Relaxed structures: In0.3125Al0.125Ga0.5625P0.4375Sb0.5625/In0.5625Ga0.4375P0.375Sb0.625 on InAs0.4375P0.5625(110)

Each layer is strained to the substrate's lattice, and an alloy is one quasirandom cell.

Bulk In0.3125Al0.125Ga0.5625P0.4375Sb0.5625, strained in its (110) plane (2 Al, 9 Ga, 5 In, 7 P and 9 Sb atoms), relaxed in r2SCAN+rVV10:
32
Lattice="8.4471 0 0 0 11.946 0 0 0 8.3971" pbc="T T T"
Ga 4.18 0.058 0.872
Ga 0.201 6.055 0.9
Ga 4.064 6.078 0.912
Sb 6.333 4.686 0.991
Sb 2.202 10.319 1.013
Sb 6.2 10.334 0.959
P 2.157 4.625 1.059
In 8.433 11.938 1.092
Sb 4.105 1.453 3.146
Ga 2.193 3.29 3.135
Sb 0.047 7.534 3.095
Ga 6.273 8.934 3.14
Sb 4.175 7.413 3.199
Sb 0.154 1.616 3.316
In 6.29 3.151 3.316
Ga 2.174 9.068 3.337
P 2.25 4.543 5.207
P 2.158 10.356 5.346
Sb 6.329 10.387 5.303
Al 0.213 11.745 5.264
P 6.187 4.634 5.356
In 0.019 5.887 5.355
Ga 4.189 5.933 5.371
Ga 4.063 11.861 5.373
Sb 0.022 1.495 7.22
In 6.131 2.934 7.228
Ga 2.139 8.801 7.228
P 4.132 1.363 7.291
In 2.246 3.103 7.346
P 4.16 7.391 7.285
Al 6.319 8.627 7.324
P 0.071 7.471 7.374

Bulk In0.5625Ga0.4375P0.375Sb0.625, strained in its (110) plane (7 Ga, 9 In, 6 P and 10 Sb atoms), relaxed in r2SCAN+rVV10:
32
Lattice="8.4471 0 0 0 11.946 0 0 0 8.7459" pbc="T T T"
Sb 2.177 4.619 1.144
In 8.43 6.248 1.106
Sb 6.285 4.533 1.231
In 4.227 11.612 1.192
Ga 4.25 6.118 1.332
P 2.057 10.232 1.259
P 6.378 10.217 1.261
In 8.426 11.76 1.307
P 8.337 1.517 3.224
P 4.229 7.558 3.226
Ga 2.111 8.831 3.186
Ga 6.338 8.825 3.188
Sb 4.306 1.453 3.339
In 1.963 2.939 3.287
Ga 6.471 2.943 3.28
P 8.446 7.613 3.33
Ga 4.248 6.168 5.204
In 8.42 0.095 5.299
Sb 6.39 4.648 5.301
Sb 6.291 10.317 5.349
Sb 2.148 10.355 5.33
Sb 2.067 4.743 5.382
Ga 8.428 6.328 5.404
Ga 4.239 11.855 5.409
Sb 4.232 1.254 7.621
In 2.178 3.097 7.612
In 6.284 3.101 7.62
P 8.437 7.461 7.56
Sb 0.006 1.412 7.734
Sb 4.243 7.308 7.678
In 2.018 8.955 7.761
In 6.435 8.965 7.777

A superlattice of the two layers (4 Al, 32 Ga, 28 In, 26 P and 38 Sb atoms), relaxed in r2SCAN:
128
Lattice="8.4471 0 0 0 11.946 0 0 0 34.2858" pbc="T T T"
Ga 0.181 6.039 0.886
Ga 4.196 0.041 1.088
In 0.023 0.167 1.073
Sb 6.363 4.661 1.115
Ga 4.058 5.941 1.075
Sb 6.284 10.453 1.112
P 2.102 4.605 1.23
Sb 2.162 10.395 1.154
Sb 0.063 7.533 3.105
Ga 6.308 8.935 3.21
Sb 4.088 1.482 3.302
Ga 2.167 3.303 3.295
Sb 4.177 7.45 3.259
Sb 0.163 1.616 3.416
In 6.305 3.124 3.435
Ga 2.155 9.088 3.435
P 2.256 4.59 5.32
P 6.189 4.662 5.438
In 0.017 5.92 5.41
Sb 6.323 10.382 5.389
Al 0.205 11.729 5.352
Ga 4.199 5.982 5.46
P 2.157 10.359 5.455
Ga 4.061 11.863 5.484
Sb 0.024 1.489 7.31
In 6.141 2.951 7.311
Ga 2.137 8.824 7.345
P 4.142 1.371 7.387
In 2.247 3.105 7.418
P 4.167 7.424 7.393
P 0.066 7.498 7.446
Al 6.322 8.658 7.432
Ga 4.188 0.073 9.365
Ga 0.196 6.072 9.362
Ga 4.069 6.091 9.403
P 2.154 4.652 9.499
Sb 6.336 4.7 9.474
Sb 2.206 10.333 9.539
Sb 6.208 10.345 9.487
In 8.438 0.018 9.616
Sb 4.094 1.511 11.595
Ga 2.192 3.361 11.562
Sb 0.051 7.513 11.585
Sb 4.174 7.395 11.725
Ga 6.278 8.903 11.653
Sb 0.165 1.672 11.831
In 6.288 3.194 11.817
Ga 2.171 9.051 11.858
P 2.247 4.572 13.646
Al 0.208 11.754 13.742
Ga 4.071 11.855 13.749
P 2.161 10.376 13.844
Sb 6.325 10.426 13.764
P 6.195 4.642 13.895
In 0.015 5.933 13.905
Ga 4.201 5.974 13.959
In 2.267 2.916 15.582
P 4.175 1.236 15.698
In 6.143 2.861 15.698
Sb 0.01 1.341 15.826
P 0.016 7.66 15.822
Ga 2.123 8.917 15.822
P 4.208 7.522 15.864
Al 6.324 8.815 15.894
Sb 2.215 4.636 17.758
In 4.223 11.65 17.802
Sb 6.23 4.553 17.909
Ga 4.231 6.249 17.928
In 8.434 6.226 17.944
P 6.314 10.114 17.903
P 2.105 10.161 17.891
In 8.41 11.627 18.042
P 8.323 1.496 19.893
In 1.961 2.936 19.913
P 4.217 7.528 19.939
Ga 2.129 8.816 19.879
Ga 6.299 8.815 19.907
Sb 4.302 1.434 20.007
Ga 6.452 2.953 19.961
P 8.438 7.617 20.105
Ga 4.231 6.11 21.888
In 8.413 0.125 21.999
Sb 6.393 4.623 22.008
Sb 2.131 10.364 22.006
Sb 2.046 4.691 22.07
Sb 6.292 10.326 22.052
Ga 4.228 11.852 22.101
Ga 8.428 6.31 22.151
Sb 4.221 1.248 24.326
In 2.175 3.098 24.347
In 6.273 3.09 24.327
Sb 4.229 7.277 24.343
P 8.438 7.436 24.295
Sb 0.002 1.415 24.437
In 2.017 8.942 24.43
In 6.424 8.933 24.464
In 8.432 6.22 26.589
Sb 6.273 4.513 26.684
Sb 2.177 4.579 26.665
Ga 4.241 6.106 26.745
P 2.06 10.223 26.67
P 6.374 10.199 26.687
In 4.228 11.603 26.65
In 8.423 11.733 26.719
P 8.331 1.476 28.64
P 4.225 7.564 28.621
Ga 2.116 8.834 28.597
Ga 6.333 8.836 28.63
Ga 6.466 2.901 28.723
In 1.976 2.867 28.816
P 0.003 7.617 28.791
Sb 4.323 1.381 28.854
Ga 4.238 6.135 30.547
In 8.411 0.073 30.723
Sb 6.385 4.647 30.696
Ga 0.01 6.268 30.828
Sb 2.144 10.344 30.755
Sb 6.295 10.264 30.849
Sb 2.096 4.696 30.898
Ga 4.24 11.836 30.993
Sb 0.037 1.603 33.021
Sb 4.218 7.193 33.018
Sb 4.196 1.398 33.148
In 6.272 3.196 33.065
P 0.057 7.255 33.07
In 2.022 8.848 33.107
In 6.475 8.764 33.199
In 2.18 3.288 33.325
